Relaxed point defects in CdAlSbS (R3m)

Each is one defect in a periodic cell, named by the atoms that it adds and removes. Nearby atoms may have rearranged, and its site needn't be the most stable one. Unless it was free, the lattice is the bulk crystal's, which may come from another functional.

Fe in place of one Cd atom (Al12Cd11FeS12Sb12, atomic moments summing to 3.6 μB), loosely relaxed in r2SCAN+rVV10:
48
Lattice="-8.5332 2.4633 -6.8494 -2.1333 -8.6216 -6.8494 -10.6665 1.2317 6.8494" pbc="T T T"
Fe -10.69 -6.17 -13.525
Al -10.666 -3.728 -10.539
Sb -12.806 -4.92 -9.608
Sb -8.534 -4.926 -9.581
Cd -10.644 -1.22 -6.904
Cd -17.085 -4.932 -6.84
Cd -12.804 -4.927 -6.847
Cd -8.57 -4.946 -6.821
S -6.404 -6.16 -5.957
S -8.538 -2.464 -5.956
S -12.783 -2.446 -5.97
S -10.552 1.297 -6.021
S -14.927 -6.167 -5.927
S -10.711 -6.183 -5.891
S -17.07 -2.465 -5.941
Al -6.413 -6.16 -3.673
Al -17.07 -2.465 -3.656
Al -12.794 -2.457 -3.686
Al -8.545 -2.473 -3.672
Al -4.269 -2.466 -3.702
Al -14.927 1.233 -3.683
Al -6.428 1.249 -3.69
Al -10.634 1.253 -3.713
Al -14.897 -6.178 -3.636
Al -10.719 -6.188 -3.596
Sb -8.537 -7.394 -2.752
Sb -14.922 -3.691 -2.769
Sb -10.673 -3.696 -2.751
Sb -6.399 -3.693 -2.771
Sb -2.132 -3.71 -2.816
Sb -17.061 0.007 -2.767
Sb -12.77 0.018 -2.805
Sb -8.533 -0.008 -2.761
Sb -4.279 0.006 -2.815
Cd -4.244 0.014 -0.052
Cd -14.907 -3.725 -0.013
Cd -10.681 -3.706 0.01
Cd -6.4 -3.693 -0.01
Cd -17.081 0.039 -0.011
Cd -12.779 0.013 -0.034
Cd -8.535 -0.002 0.001
S -12.783 -5.097 0.864
S -14.933 -1.23 0.863
S -10.672 -1.22 0.923
S -6.378 -1.223 0.881
S -17.207 2.565 0.864
Al -10.667 -1.188 3.213
Sb -10.688 1.221 4.295

Fe in place of one Cd atom (Al12Cd11FeS12Sb12, charge +2, atomic moments summing to 3.7 μB), loosely relaxed in r2SCAN+rVV10:
48
Lattice="-8.5332 2.4633 -6.8494 -2.1333 -8.6216 -6.8494 -10.6665 1.2317 6.8494" pbc="T T T"
Fe -10.655 -6.153 -13.522
Al -10.648 -3.726 -10.566
Sb -12.822 -4.92 -9.593
Sb -8.54 -4.931 -9.578
Cd -4.288 -4.951 -6.851
Cd -10.658 -1.226 -6.883
Cd -6.431 -1.239 -6.851
Cd -8.585 -4.956 -6.812
Cd -17.072 -4.924 -6.821
Cd -12.82 -4.922 -6.832
Cd -14.94 -1.232 -6.838
S -6.426 -6.173 -5.968
S -8.559 -2.478 -5.966
S -12.791 -2.447 -5.974
S -10.524 1.315 -6.041
S -14.932 -6.173 -5.919
S -10.725 -6.19 -5.912
S -17.077 -2.468 -5.945
Al -6.396 -6.143 -3.7
Al -17.049 -2.452 -3.675
Al -8.518 -2.471 -3.698
Al -4.255 -2.457 -3.73
Al -12.771 -2.431 -3.705
Al -14.894 1.242 -3.704
Al -10.602 1.271 -3.745
Al -6.419 1.261 -3.718
Al -10.667 -6.161 -3.643
Al -14.882 -6.145 -3.646
Sb -14.924 -3.679 -2.751
Sb -6.407 -3.699 -2.75
Sb -2.146 -3.71 -2.801
Sb -17.054 0.004 -2.75
Sb -12.764 0.025 -2.782
Sb -4.289 -0.003 -2.8
Sb -8.546 -7.405 -2.728
Sb -10.69 -3.7 -2.729
Sb -8.544 -0.022 -2.746
Cd -10.669 -3.701 0.029
Cd -12.79 0.008 -0.014
Cd -8.542 -0.016 0.017
Cd -4.258 0.003 -0.035
S -12.814 -5.106 0.836
S -17.227 2.539 0.834
S -14.942 -1.237 0.854
S -10.681 -1.223 0.928
S -6.384 -1.229 0.876
Al -10.631 -1.191 3.201
Sb -10.695 1.219 4.35

Fe in place of one Cd atom (Al12Cd11FeS12Sb12, charge -2, atomic moments summing to 2.3 μB), loosely relaxed in r2SCAN+rVV10:
48
Lattice="-8.5332 2.4633 -6.8494 -2.1333 -8.6216 -6.8494 -10.6665 1.2317 6.8494" pbc="T T T"
Fe -10.655 -6.149 -13.516
Al -10.671 -3.721 -10.564
Sb -12.805 -4.927 -9.608
Sb -8.535 -4.926 -9.596
Cd -10.645 -1.135 -6.866
Cd -17.142 -4.97 -6.818
Cd -12.81 -4.919 -6.834
Cd -8.547 -4.933 -6.82
S -6.397 -6.168 -5.964
S -17.081 -2.472 -5.95
S -8.542 -2.453 -5.964
S -12.784 -2.438 -5.972
S -10.479 1.34 -6.009
S -14.937 -6.163 -5.939
S -10.695 -6.174 -5.921
Al -14.874 -6.201 -3.65
Al -6.41 -6.167 -3.687
Al -17.067 -2.463 -3.669
Al -12.804 -2.467 -3.69
Al -8.55 -2.465 -3.687
Al -4.264 -2.462 -3.707
Al -14.937 1.233 -3.689
Al -10.645 1.248 -3.74
Al -6.425 1.244 -3.715
Al -10.743 -6.202 -3.629
Sb -8.544 -7.388 -2.759
Sb -14.929 -3.706 -2.767
Sb -10.674 -3.705 -2.76
Sb -6.402 -3.694 -2.784
Sb -2.132 -3.706 -2.805
Sb -17.072 0.01 -2.766
Sb -12.78 0.012 -2.81
Sb -8.539 0 -2.761
Sb -4.275 0.007 -2.804
Cd -14.863 -3.742 0.023
Cd -10.74 -3.738 0.031
Cd -6.414 -3.702 -0.002
Cd -12.785 0.008 -0.02
Cd -8.532 -0.012 0.017
Cd -4.171 -0.028 -0.015
Cd -17.073 0.085 0.023
S -12.8 -5.134 0.864
S -14.932 -1.23 0.863
S -10.673 -1.233 0.912
S -6.369 -1.229 0.879
S -17.249 2.568 0.864
Al -10.673 -1.159 3.201
Sb -10.678 1.226 4.329

Fe in place of one Cd atom (Al12Cd11FeS12Sb12, charge -1, atomic moments summing to 2.8 μB), loosely relaxed in r2SCAN+rVV10:
48
Lattice="-8.5332 2.4633 -6.8494 -2.1333 -8.6216 -6.8494 -10.6665 1.2317 6.8494" pbc="T T T"
Fe -10.677 -6.157 -13.527
Al -10.669 -3.718 -10.562
Sb -12.8 -4.929 -9.608
Sb -8.536 -4.927 -9.597
Cd -10.646 -1.142 -6.879
Cd -17.138 -4.962 -6.828
Cd -12.807 -4.926 -6.849
Cd -8.546 -4.934 -6.834
S -6.396 -6.163 -5.958
S -8.54 -2.455 -5.96
S -12.783 -2.447 -5.965
S -10.515 1.323 -5.999
S -14.937 -6.163 -5.94
S -10.692 -6.172 -5.916
S -17.072 -2.468 -5.948
Al -6.407 -6.167 -3.674
Al -17.066 -2.463 -3.662
Al -12.799 -2.467 -3.678
Al -8.549 -2.461 -3.676
Al -4.261 -2.458 -3.696
Al -14.935 1.237 -3.677
Al -10.652 1.243 -3.728
Al -6.419 1.243 -3.715
Al -14.867 -6.209 -3.646
Al -10.744 -6.203 -3.617
Sb -8.542 -7.384 -2.75
Sb -14.929 -3.711 -2.773
Sb -10.668 -3.706 -2.753
Sb -6.401 -3.692 -2.778
Sb -2.128 -3.708 -2.801
Sb -17.075 0.012 -2.772
Sb -12.784 0.01 -2.792
Sb -8.536 0.006 -2.761
Sb -4.273 0.013 -2.798
Cd -14.869 -3.742 -0.002
Cd -10.731 -3.743 0.022
Cd -6.404 -3.696 -0.01
Cd -12.784 0.009 -0.025
Cd -8.536 -0.005 0
Cd -4.182 -0.02 -0.026
Cd -17.079 0.076 -0.003
S -12.805 -5.112 0.862
S -14.938 -1.232 0.868
S -10.672 -1.235 0.909
S -6.378 -1.224 0.885
S -17.227 2.551 0.859
Al -10.677 -1.152 3.203
Sb -10.676 1.226 4.327

Fe in place of one Cd atom (Al12Cd11FeS12Sb12, charge +1, atomic moments summing to 4.2 μB), loosely relaxed in r2SCAN+rVV10:
48
Lattice="-8.5332 2.4633 -6.8494 -2.1333 -8.6216 -6.8494 -10.6665 1.2317 6.8494" pbc="T T T"
Fe -10.643 -6.149 -13.518
Al -10.663 -3.734 -10.549
Sb -12.818 -4.915 -9.606
Sb -8.537 -4.93 -9.588
Cd -4.278 -4.946 -6.863
Cd -10.65 -1.215 -6.889
Cd -6.423 -1.234 -6.865
Cd -8.577 -4.952 -6.825
Cd -17.063 -4.917 -6.834
Cd -12.81 -4.918 -6.845
Cd -14.929 -1.227 -6.844
S -6.417 -6.168 -5.964
S -8.552 -2.473 -5.963
S -12.782 -2.443 -5.967
S -10.518 1.322 -6.027
S -14.924 -6.168 -5.918
S -10.718 -6.188 -5.907
S -17.068 -2.464 -5.939
Al -6.412 -6.154 -3.687
Al -17.068 -2.465 -3.658
Al -8.538 -2.477 -3.686
Al -4.271 -2.464 -3.716
Al -12.791 -2.439 -3.688
Al -14.912 1.227 -3.687
Al -10.627 1.26 -3.723
Al -6.435 1.253 -3.701
Al -14.899 -6.153 -3.636
Al -10.693 -6.176 -3.627
Sb -14.922 -3.681 -2.765
Sb -6.409 -3.698 -2.758
Sb -2.146 -3.707 -2.806
Sb -17.054 0.002 -2.764
Sb -12.762 0.025 -2.796
Sb -8.54 -0.02 -2.761
Sb -4.284 -0.002 -2.806
Sb -8.548 -7.404 -2.742
Sb -10.69 -3.703 -2.738
Cd -10.661 -3.698 0.019
Cd -12.782 0.013 -0.029
Cd -8.531 -0.011 0.002
Cd -4.247 0.006 -0.04
S -12.807 -5.099 0.842
S -17.214 2.542 0.84
S -14.936 -1.233 0.859
S -10.672 -1.217 0.928
S -6.377 -1.225 0.883
Al -10.646 -1.203 3.21
Sb -10.699 1.215 4.345

Fe in place of one Cd atom (Al12Cd11FeS12Sb12, charge +1, atomic moments summing to 4.2 μB), loosely relaxed in HSE06:
48
Lattice="-8.5332 2.4633 -6.8494 -2.1333 -8.6216 -6.8494 -10.6665 1.2317 6.8494" pbc="T T T"
Fe -10.648 -6.149 -13.515
Al -10.659 -3.706 -10.543
Sb -12.812 -4.923 -9.608
Sb -8.54 -4.931 -9.609
Cd -4.266 -4.953 -6.857
Cd -10.653 -1.202 -6.868
Cd -6.424 -1.219 -6.857
Cd -17.081 -4.925 -6.829
Cd -12.813 -4.921 -6.84
Cd -8.566 -4.944 -6.838
Cd -14.929 -1.228 -6.84
S -6.416 -6.165 -5.96
S -8.55 -2.472 -5.959
S -12.788 -2.449 -5.959
S -10.568 1.293 -5.993
S -14.941 -6.167 -5.935
S -10.702 -6.178 -5.929
S -17.071 -2.466 -5.949
Al -14.879 -6.17 -3.657
Al -10.696 -6.176 -3.654
Al -6.392 -6.156 -3.688
Al -17.06 -2.46 -3.67
Al -8.531 -2.458 -3.687
Al -4.253 -2.455 -3.715
Al -12.785 -2.45 -3.681
Al -14.915 1.238 -3.682
Al -6.407 1.242 -3.696
Al -10.639 1.251 -3.706
Sb -14.931 -3.701 -2.768
Sb -6.414 -3.701 -2.759
Sb -2.146 -3.702 -2.786
Sb -17.074 0.006 -2.767
Sb -12.783 0.012 -2.789
Sb -8.54 -0.009 -2.764
Sb -4.281 -0.005 -2.787
Sb -8.554 -7.39 -2.747
Sb -10.68 -3.712 -2.748
Cd -10.674 -3.71 0.019
Cd -12.791 0.007 -0.02
Cd -8.538 -0.013 0.007
Cd -4.237 -0.001 -0.02
S -12.808 -5.037 0.873
S -14.948 -1.239 0.865
S -10.682 -1.235 0.912
S -6.384 -1.227 0.89
S -17.164 2.512 0.869
Al -10.649 -1.179 3.189
Sb -10.68 1.223 4.256

Fe in place of one Cd atom (Al12Cd11FeS12Sb12, atomic moments summing to 3.7 μB), relaxed in HSE06:
48
Lattice="-8.5332 2.4633 -6.8494 -2.1333 -8.6216 -6.8494 -10.6665 1.2317 6.8494" pbc="T T T"
Fe -10.672 -6.161 -13.545
Al -10.669 -3.72 -10.533
Sb -12.803 -4.927 -9.614
Sb -8.534 -4.927 -9.6
Cd -10.647 -1.217 -6.892
Cd -17.08 -4.923 -6.847
Cd -12.801 -4.928 -6.848
Cd -8.554 -4.937 -6.831
S -12.785 -2.451 -5.959
S -10.572 1.287 -5.999
S -14.936 -6.163 -5.933
S -10.691 -6.171 -5.91
S -6.402 -6.163 -5.949
S -17.067 -2.462 -5.941
S -8.539 -2.462 -5.95
Al -6.408 -6.162 -3.664
Al -17.068 -2.464 -3.655
Al -12.796 -2.464 -3.673
Al -8.541 -2.468 -3.665
Al -4.272 -2.467 -3.69
Al -14.933 1.234 -3.672
Al -10.651 1.242 -3.699
Al -6.422 1.243 -3.684
Al -14.903 -6.182 -3.642
Al -10.716 -6.186 -3.616
Sb -8.54 -7.388 -2.761
Sb -14.927 -3.699 -2.776
Sb -10.669 -3.7 -2.761
Sb -6.399 -3.694 -2.775
Sb -2.135 -3.706 -2.805
Sb -17.069 0.008 -2.775
Sb -12.784 0.009 -2.799
Sb -8.536 -0.001 -2.766
Sb -4.277 0.003 -2.806
Cd -14.921 -3.715 -0.016
Cd -10.671 -3.705 0.003
Cd -6.395 -3.69 -0.011
Cd -17.08 0.022 -0.016
Cd -12.785 0.01 -0.025
Cd -8.536 0.002 0.001
Cd -4.245 0.011 -0.042
S -12.796 -5.044 0.87
S -14.938 -1.233 0.876
S -10.673 -1.229 0.917
S -6.383 -1.224 0.892
S -17.167 2.527 0.871
Al -10.673 -1.192 3.207
Sb -10.682 1.224 4.257

Fe in place of one Cd atom (Al12Cd11FeS12Sb12, charge -1, atomic moments summing to 2.8 μB), relaxed in HSE06:
48
Lattice="-8.5332 2.4633 -6.8494 -2.1333 -8.6216 -6.8494 -10.6665 1.2317 6.8494" pbc="T T T"
Fe -10.67 -6.156 -13.53
Al -10.669 -3.704 -10.555
Sb -12.797 -4.928 -9.624
Sb -8.538 -4.93 -9.617
Cd -12.804 -4.927 -6.857
Cd -10.646 -1.154 -6.871
Cd -17.128 -4.954 -6.839
Cd -8.538 -4.927 -6.848
S -6.399 -6.162 -5.953
S -12.789 -2.452 -5.957
S -8.538 -2.457 -5.953
S -10.569 1.289 -5.98
S -14.938 -6.16 -5.942
S -10.682 -6.165 -5.928
S -17.072 -2.466 -5.947
Al -6.409 -6.168 -3.668
Al -17.068 -2.464 -3.659
Al -12.803 -2.47 -3.668
Al -8.547 -2.464 -3.668
Al -4.261 -2.46 -3.683
Al -14.94 1.235 -3.668
Al -10.662 1.236 -3.712
Al -6.408 1.234 -3.706
Al -14.869 -6.209 -3.647
Al -10.744 -6.204 -3.629
Sb -8.547 -7.381 -2.765
Sb -14.933 -3.716 -2.779
Sb -10.669 -3.712 -2.768
Sb -6.399 -3.693 -2.781
Sb -2.125 -3.699 -2.792
Sb -17.083 0.011 -2.779
Sb -12.793 0.004 -2.787
Sb -8.534 0.006 -2.775
Sb -4.266 0.01 -2.792
Cd -14.877 -3.734 -0.006
Cd -10.721 -3.736 0.01
Cd -6.402 -3.695 -0.01
Cd -12.789 0.007 -0.016
Cd -8.537 -0.001 -0.006
Cd -4.19 -0.018 -0.021
Cd -17.075 0.072 -0.006
S -12.802 -5.04 0.873
S -14.94 -1.233 0.881
S -10.671 -1.236 0.907
S -6.386 -1.226 0.893
S -17.166 2.52 0.874
Al -10.678 -1.152 3.202
Sb -10.672 1.227 4.305

Fe in place of one Cd atom (Al12Cd11FeS12Sb12, charge +2, atomic moments summing to 3.7 μB), loosely relaxed in HSE06:
48
Lattice="-8.5332 2.4633 -6.8494 -2.1333 -8.6216 -6.8494 -10.6665 1.2317 6.8494" pbc="T T T"
Fe -10.663 -6.152 -13.51
Al -10.642 -3.7 -10.564
Sb -12.817 -4.928 -9.599
Sb -8.547 -4.935 -9.599
Cd -10.661 -1.215 -6.861
Cd -4.274 -4.956 -6.843
Cd -17.095 -4.931 -6.82
Cd -12.822 -4.928 -6.829
Cd -8.572 -4.948 -6.826
Cd -14.938 -1.232 -6.832
Cd -6.43 -1.222 -6.843
S -6.423 -6.17 -5.961
S -17.079 -2.471 -5.953
S -12.796 -2.455 -5.965
S -8.556 -2.476 -5.961
S -10.572 1.283 -6.006
S -14.954 -6.168 -5.943
S -10.706 -6.18 -5.933
Al -14.859 -6.161 -3.676
Al -10.677 -6.165 -3.669
Al -6.377 -6.146 -3.7
Al -8.512 -2.45 -3.699
Al -17.042 -2.449 -3.685
Al -12.763 -2.437 -3.699
Al -4.235 -2.447 -3.728
Al -14.893 1.25 -3.699
Al -10.615 1.262 -3.729
Al -6.392 1.25 -3.713
Sb -14.932 -3.703 -2.757
Sb -6.414 -3.701 -2.75
Sb -2.146 -3.708 -2.776
Sb -17.075 0.009 -2.756
Sb -12.78 0.014 -2.772
Sb -4.284 -0.005 -2.776
Sb -8.559 -7.394 -2.737
Sb -10.685 -3.713 -2.738
Sb -8.548 -0.012 -2.749
Cd -10.681 -3.713 0.028
Cd -12.798 0.004 -0.004
Cd -8.548 -0.015 0.019
Cd -4.248 -0.003 -0.01
S -12.811 -5.041 0.862
S -14.952 -1.242 0.861
S -10.687 -1.242 0.905
S -6.392 -1.23 0.884
S -17.18 2.511 0.866
Al -10.631 -1.166 3.172
Sb -10.682 1.223 4.275
